Relaxed structures: amorphous La61Hf39 oxynitride with 28% N

A learned potential made each cell by melting and quenching, and DFT then relaxed it at 0 K.

A cell of the glass, with its volume free (Hf16La25N17O44), relaxed in r2SCAN+rVV10:
102
Lattice="11.7057 0 0 0 11.7057 0 0 0 11.7057" pbc="T T T"
O 3.726 8.089 0.197
O 4.28 11.323 0.193
Hf 10.716 0.8 0.5
N 9.56 6.166 0.466
N 6.044 1.944 0.595
O 3.381 2.668 0.736
O 8.645 0.523 0.811
Hf 10.588 8.147 0.752
N 10.701 10.24 0.808
O 0.989 0.619 0.903
La 5.293 4.261 0.872
O 1.102 4.528 1.031
O 8.33 8.479 1.017
La 5.72 9.006 1.099
N 10.446 2.728 1.333
La 2.179 6.773 1.543
Hf 7.87 6.553 1.851
La 8.046 2.419 2.167
O 7.216 4.694 2.233
O 0.175 8.036 2.207
La 1.489 2.341 2.294
La 4.871 0.535 2.383
O 3.904 5.449 2.435
La 1.041 10.502 2.397
La 8.828 10.514 2.458
La 10.809 4.816 2.739
O 6.447 10.549 2.707
N 6.436 7.476 3.1
O 2.719 0.286 3.157
N 3.348 8.248 3.198
O 9.303 6.587 3.286
O 11.651 0.547 3.627
O 6.058 2.285 3.737
Hf 4.711 6.735 3.746
O 8.733 0.759 3.973
O 0.721 6.054 3.966
O 2.962 2.922 4.187
N 9.152 3.572 4.159
O 0.275 3.207 4.354
Hf 10.379 1.952 4.491
O 9.292 9.566 4.576
Hf 4.736 3.2 4.838
La 7.783 5.393 4.848
La 10.912 7.713 4.817
Hf 3.178 9.228 4.95
La 6.631 9.383 5.042
O 1.297 9.98 4.976
O 5.138 5.131 5.076
O 4.496 10.715 5.156
La 1.907 0.915 5.377
La 1.709 4.796 5.544
O 4.751 7.852 5.529
La 7.451 1.819 5.788
N 9.477 6.307 6.154
O 9.821 1.804 6.404
N 4.832 1.969 6.455
La 9.507 10.876 6.515
O 6.814 11.4 6.503
O 2.407 8.376 6.716
O 7.626 3.925 6.776
O 0.078 11.635 6.848
O 1.725 2.698 7.028
N 7.742 8.744 7.041
O 0.285 5.614 7.13
Hf 4.834 11.622 7.123
La 10.081 4.309 7.243
Hf 1.034 9.896 7.203
O 2.805 11.352 7.251
O 3.117 5.704 7.387
N 10.925 8.878 7.397
Hf 4.188 7.449 7.466
Hf 9.238 7.591 7.759
O 5.009 9.505 7.789
La 3.698 3.431 8.184
O 5.556 6.522 8.639
Hf 7.035 9.624 8.736
La 0.831 1.283 8.817
O 8.36 11.167 8.773
La 6.939 4.531 8.856
La 1.179 6.547 8.978
N 9.025 5.852 9.099
O 5.16 0.163 9.209
O 3.232 7.835 9.235
O 1.179 10.388 9.17
N 8.661 8.638 9.648
O 5.542 2.895 9.739
O 8.576 3.173 9.793
O 0.652 4.3 9.804
N 2.756 2.167 9.885
La 3.576 10.083 9.937
La 10.579 10.096 9.893
N 10.592 0.948 10.245
La 7.847 1.146 10.341
O 5.78 8.975 10.352
Hf 4.712 6.931 10.514
Hf 8.305 6.959 10.678
N 3.469 5.286 10.817
O 11.665 7.876 10.821
Hf 4.523 1.478 10.915
La 10.317 4.138 10.984
Hf 2.175 3.811 11.132
N 6.47 6.365 11.582

A cell of the glass, with its volume free (Hf16La25N17O44), relaxed in r2SCAN+rVV10:
102
Lattice="11.8063 0 0 0 11.8063 0 0 0 11.8063" pbc="T T T"
N 2.706 5.346 0.057
Hf 4.297 6.586 0.08
O 8.14 2.046 0.192
O 2.835 11.047 0.53
La 0.218 0.321 0.575
Hf 1.292 3.754 0.624
La 6.834 4.071 0.552
O 6.957 8.724 0.61
La 7.663 11.668 0.917
O 11.336 2.626 1.11
O 8.822 5.148 1.052
O 3.938 8.156 1.321
O 11.511 7.561 1.447
O 5.415 5.849 1.667
O 9.889 0.038 1.847
O 3.057 2.865 1.768
O 0.639 10.105 2.162
O 1.052 4.84 2.314
La 10.329 9.504 2.314
O 5.646 10.642 2.267
O 7.477 3.294 2.729
La 9.694 2.191 2.794
La 6.028 8.12 2.774
La 3.315 5.272 2.923
La 2.73 10.197 2.871
La 8.411 5.4 3.414
O 2.202 0.533 3.534
La 0.007 6.456 3.472
Hf 3.409 2.122 3.643
O 2.124 7.374 3.648
O 9.568 7.466 3.569
N 7.51 0.644 3.837
O 4.91 3.618 3.811
O 10.373 4.555 4.189
O 4.399 9.116 4.212
Hf 5.971 11.162 4.187
Hf 6.526 2.44 4.297
O 6.807 6.654 4.464
O 2.156 3.157 4.654
O 10.355 9.939 4.786
N 4.86 1.047 4.918
O 10.359 1.646 4.937
N 6.98 9.726 5.205
O 3.542 5.897 5.279
Hf 3.223 7.978 5.336
La 0.788 1.209 5.457
N 7.494 3.433 5.777
La 8.822 8.055 5.832
N 1.886 9.368 5.938
La 8.908 11.701 5.869
La 5.691 5.395 6.082
Hf 11.749 9.823 6.202
La 10.29 3.755 6.424
La 2.173 4.474 6.753
O 4.17 3.243 6.928
Hf 4.331 1.172 7.006
O 2.518 0.392 7.054
N 0.507 2.815 7.146
N 9.608 6.077 7.129
N 4.292 8.116 7.145
Hf 6.189 9.224 7.14
O 11.426 11.527 7.111
N 6.922 7.282 7.537
N 10.836 8.687 7.5
O 5.114 11.101 7.455
Hf 7.489 2.9 7.741
O 8.049 10.138 7.656
O 8.52 1.155 7.821
O 0.816 5.887 8.101
La 2.909 9.955 8.089
O 5.899 1.823 8.297
N 6.381 4.596 8.363
Hf 10.96 6.975 8.439
Hf 8.101 5.904 8.5
O 9.002 3.858 8.74
N 3.533 5.328 8.797
La 1.125 1.287 8.942
Hf 4.821 7.082 8.903
Hf 4.688 3.615 9.01
O 3.51 1.822 9.199
La 6.911 11.605 9.153
N 5.845 9.208 9.459
La 10.446 10.486 9.462
O 1.301 10.515 9.669
N 9.116 7.114 9.87
Hf 1.915 5.984 9.984
O 0.29 7.344 10.23
N 10.93 0.846 10.294
N 3.285 7.7 10.257
Hf 7.458 8.419 10.489
O 6.008 6.634 10.641
La 10.004 2.783 10.719
O 8.284 10.301 10.654
O 0.212 4.617 10.894
O 5.116 3.399 10.981
O 5.765 0.082 11.298
O 1.642 2.052 11.306
La 3.841 1.523 11.588
La 4.702 9.844 11.607
La 10.463 6.283 11.742
La 1.246 8.961 11.659
O 11.018 9.935 11.653

A cell of the glass, with its volume free (Hf16La25N17O44), relaxed in r2SCAN+rVV10:
102
Lattice="11.7427 0 0 0 11.7427 0 0 0 11.7427" pbc="T T T"
La 4.904 2.956 0.146
O 7.549 6.577 0.221
La 7.461 11.372 0.436
La 10.076 3.902 0.457
La 5.772 8.249 0.607
Hf 1.781 5.27 1.154
O 9.985 7.809 1.224
La 1.531 9.469 1.289
N 9.766 11.095 1.298
O 3.202 3.908 1.648
La 1.883 1.751 1.849
N 8.364 1.856 1.774
N 3.825 9.122 1.791
N 11.709 4.807 1.916
O 5.332 0.974 1.962
N 11.306 1.836 1.966
N 1.892 7.01 2.128
N 7.111 9.63 2.191
O 6.038 3.795 2.434
O 5.191 6.623 2.362
Hf 9.433 9.447 2.371
O 2.234 11.368 2.418
La 7.315 5.804 2.53
Hf 9.802 0.824 2.808
Hf 6.735 2.004 2.898
O 11.418 9.198 2.987
La 4.36 10.935 3.199
La 11.474 6.825 3.292
Hf 3.544 7.661 3.253
O 8.493 7.697 3.723
La 4.057 4.147 3.88
O 2.054 2.722 4.033
La 11.462 3.487 4.066
N 9.125 10.561 4.096
Hf 7.057 9.19 4.244
O 9.443 5.039 4.4
O 5.063 8.697 4.409
O 2.102 8.443 4.714
N 7.064 1.596 4.837
O 0.736 5.382 4.885
O 6.852 5.558 4.895
O 3.8 6.162 4.871
N 9.979 1.54 5.054
La 11.473 9.925 5.249
O 3.733 0.018 5.382
Hf 8.64 6.593 5.501
O 6.665 10.692 5.497
Hf 8.515 11.698 5.588
O 10.413 7.671 5.768
O 4.368 3.128 5.926
La 8.103 3.361 5.897
O 0.717 0.171 6.011
Hf 5.357 6.825 6.05
O 7.115 7.951 6.048
La 2.333 1.807 6.209
La 1.784 6.534 6.422
La 5.548 0.737 6.647
La 3.023 9.842 6.582
N 9.911 10.93 6.87
Hf 10.94 1.032 7.065
N 4.096 7.883 7.296
O 9.093 5.899 7.403
O 0.505 8.866 7.41
O 0.461 2.626 7.581
O 6.519 2.722 7.592
N 5.799 5.613 7.615
O 9.36 2.302 7.709
Hf 4.786 3.871 7.825
Hf 10.486 7.663 7.827
O 2.939 4.816 7.97
O 4.802 10.78 8.143
O 7.574 11.39 8.078
N 0.163 6.191 8.347
O 8.698 8.592 8.29
La 6.362 9.134 8.26
O 3.645 2.013 8.386
O 2.147 11.014 8.383
La 10.382 4.242 8.69
Hf 9.316 10.533 8.831
O 11.188 11.569 8.989
La 3.641 6.714 9.346
Hf 0.774 9.886 9.32
La 7.592 1.79 9.402
La 1.821 3.38 9.577
La 7.154 5.669 9.604
La 3.62 0.145 9.895
O 5.194 4.207 9.949
N 10.762 8.768 9.879
O 5.588 7.621 10.037
O 1.841 8.294 10.098
O 8.42 3.782 10.204
Hf 0.323 6.793 10.241
O 8.982 0.173 10.381
O 11.333 2.899 10.578
N 10.121 6.038 10.582
O 5.789 1.015 10.814
O 7.777 9.327 10.849
N 1.773 5.443 10.871
O 1.27 10.921 11.086
Hf 9.231 7.811 11.177
La 11.08 0.553 11.336
O 2.851 2.007 11.265

A cell of the glass, with its volume free (Hf16La25N17O44), relaxed in r2SCAN+rVV10:
102
Lattice="11.6594 0 0 0 11.6594 0 0 0 11.6594" pbc="T T T"
O 7.045 0.048 0.131
O 8.611 5.908 0.184
La 6.678 7.21 0.154
La 0.111 3.681 0.391
O 5.246 9.499 0.448
Hf 4.279 4.575 0.476
La 0.37 11.438 0.491
N 3.086 0.001 0.561
O 4.301 6.685 0.821
La 10.129 7.583 0.855
La 1.971 6.794 1.116
O 8.055 2.526 1.2
O 2.404 4.447 1.408
La 5.98 1.79 1.558
O 0.471 1.842 1.734
O 10.005 11.522 1.769
La 7.28 10.16 2.03
N 5.483 4.314 2.16
O 10.359 4.078 2.303
La 8.04 4.793 2.29
N 9.152 8.923 2.519
O 0.086 6.819 2.612
N 7.199 7.096 2.581
La 3.132 10.324 2.555
La 9.572 1.79 2.986
La 2.391 2.446 2.983
N 0.699 10.044 3.042
O 2.663 7.927 3.121
La 5.034 7.161 3.232
O 5.139 9.641 3.39
Hf 10.395 10.306 3.393
N 7.583 0.17 3.769
O 4.88 1.956 3.8
Hf 8.567 7.774 4.141
Hf 0.766 8.12 4.064
O 2.692 0.251 4.185
O 7.336 3.22 4.154
Hf 5.278 4.029 4.275
La 11.343 4.813 4.256
O 3.318 4.253 4.493
O 9.074 5.832 4.62
N 10.713 0.122 4.934
N 1.092 2.684 4.915
N 10.456 8.674 4.864
Hf 6.557 1.367 5.028
O 9.997 3.031 5.126
O 5.475 5.878 5.139
Hf 1.102 11.111 5.079
N 7.236 8.905 5.331
Hf 5.487 9.923 5.322
O 0.905 6.528 5.353
O 1.693 9.288 5.635
Hf 11.349 1.857 6.015
O 5.593 3.148 6.213
La 3.088 6.029 6.212
N 5.407 0.067 6.295
La 3.281 2.029 6.273
La 8.275 4.046 6.287
La 8.724 10.679 6.308
O 4.46 8.685 6.444
O 7.81 1.363 6.628
N 1.332 0.308 6.947
La 10.861 7.373 7.024
O 2.876 4.07 7.431
La 6.55 7.558 7.443
O 10.262 5.147 7.486
O 8.915 8.695 7.596
La 2.536 9.838 7.791
O 11.459 2.444 7.929
O 7.288 5.407 7.975
O 4.509 6.357 8.089
Hf 6.182 0.745 8.187
O 1.393 6.628 8.25
O 4.29 1.815 8.545
O 0.328 9.15 8.457
La 5.282 4.031 8.632
La 1.07 4.335 8.821
N 7.668 11.09 8.887
Hf 0.599 0.9 9.001
O 6.999 2.398 9.114
La 9.122 5.297 9.587
O 10.323 7.299 9.614
La 9.787 9.683 9.59
O 5.805 8.217 9.715
N 4.858 11.173 9.688
O 2.124 11.27 9.702
Hf 0.732 7.721 9.882
Hf 4.104 6.841 9.95
N 10.727 0.217 10.146
N 1.589 2.264 10.193
Hf 3.391 1.322 10.374
O 3.076 5.177 10.388
N 2.712 8.322 10.395
Hf 6.601 10.252 10.404
O 10.131 3.455 10.462
La 8.694 1.534 10.584
O 5.636 5.395 10.659
Hf 3.689 10.127 10.972
O 0.417 6.042 11.162
O 8.137 9.053 11.292
O 11.633 8.997 11.424
O 4.534 2.651 11.46

A cell of the glass, with its volume free (Hf16La25N17O44), relaxed in r2SCAN+rVV10:
102
Lattice="11.7577 0 0 0 11.7577 0 0 0 11.7577" pbc="T T T"
La 0.662 5.245 0.417
O 6.797 10.341 0.454
N 3.853 1.352 0.558
O 6.299 2.967 0.639
O 10.655 6.77 0.836
Hf 7.059 8.163 0.752
Hf 1.317 9.911 0.774
O 10.3 3.781 0.938
N 7.202 6.084 1.025
Hf 1.868 1.333 1.072
O 8.585 1.254 1.106
La 4.547 10.706 1.146
N 0.114 11.722 1.175
O 2.975 8.839 1.253
O 4.255 4.438 1.656
N 1.379 3.156 1.794
O 8.762 8.944 1.777
La 8.19 3.431 1.862
Hf 4.904 2.391 2.043
O 5.707 8.369 2.437
N 5.856 0.575 2.534
O 1.627 6.007 2.531
O 2.376 11.509 2.47
N 0.431 9.241 2.61
La 8.12 11.277 2.647
La 10.539 7.605 2.919
Hf 2.716 4.346 3.118
La 6.3 5.872 3.299
La 11.22 3.573 3.41
La 2.506 7.96 3.437
Hf 0.613 11.142 3.364
O 6.328 3.427 3.473
O 8.997 1.754 3.883
N 3.824 2.445 3.899
O 8.653 4.571 3.932
O 0.052 1.284 4.275
Hf 5.747 8.908 4.342
N 4.105 5.485 4.439
O 10.975 5.737 4.426
Hf 5.41 0.548 4.57
N 1.371 3.939 4.72
N 6.671 10.636 4.725
N 9.73 10.759 4.935
N 7.15 7.716 5.057
O 1.411 10.68 5.141
Hf 7.86 3.064 5.154
Hf 4.922 3.727 5.198
O 1.023 7.662 5.174
Hf 10.201 0.917 5.391
O 4.074 8.556 5.364
O 3.858 0.074 5.639
La 2.182 1.804 5.617
O 6.276 1.895 5.718
Hf 0.928 5.71 5.67
Hf 8.265 9.499 5.816
La 8.982 6.023 5.915
N 6.685 4.597 6.109
N 9.677 8.149 6.426
La 11.667 9.462 6.462
N 9.234 2.407 6.575
O 3.902 3.295 6.853
La 4.643 6.596 6.91
O 11.37 5.545 7.139
La 3.28 10.12 7.065
O 11.35 0.224 7.189
O 2.331 5.948 7.274
O 0.953 2.811 7.797
N 7.87 9.787 7.808
O 1.619 8.901 8.071
La 6.267 3.318 8.299
La 10.345 3.848 8.284
La 9.018 0.2 8.406
O 2.528 0.369 8.417
O 8.973 6.097 8.417
O 4.546 8.58 8.441
Hf 8.981 8.125 8.486
Hf 0.669 1.139 8.695
La 2.797 4.165 8.807
O 4.869 5.303 8.883
La 0.519 6.999 8.906
O 7.251 1.324 9.059
O 10.672 8.859 9.058
O 10.635 1.788 9.408
La 6.295 9.562 9.638
O 4.375 2.582 9.734
O 11.264 5.099 10.07
O 7.434 4.194 10.227
Hf 3.477 0.843 10.258
O 5.045 11.384 10.255
O 2.262 6.058 10.437
La 3.177 8.209 10.492
N 8.227 8.126 10.571
O 9.251 11.426 10.613
O 1.428 1.577 10.673
La 9.009 5.733 10.992
O 0.722 8.648 11.147
La 6.856 0.981 11.261
O 5.34 8.042 11.307
O 2.626 10.864 11.271
La 5.47 5 11.377
La 10.071 9.383 11.431
La 10.57 1.518 11.728
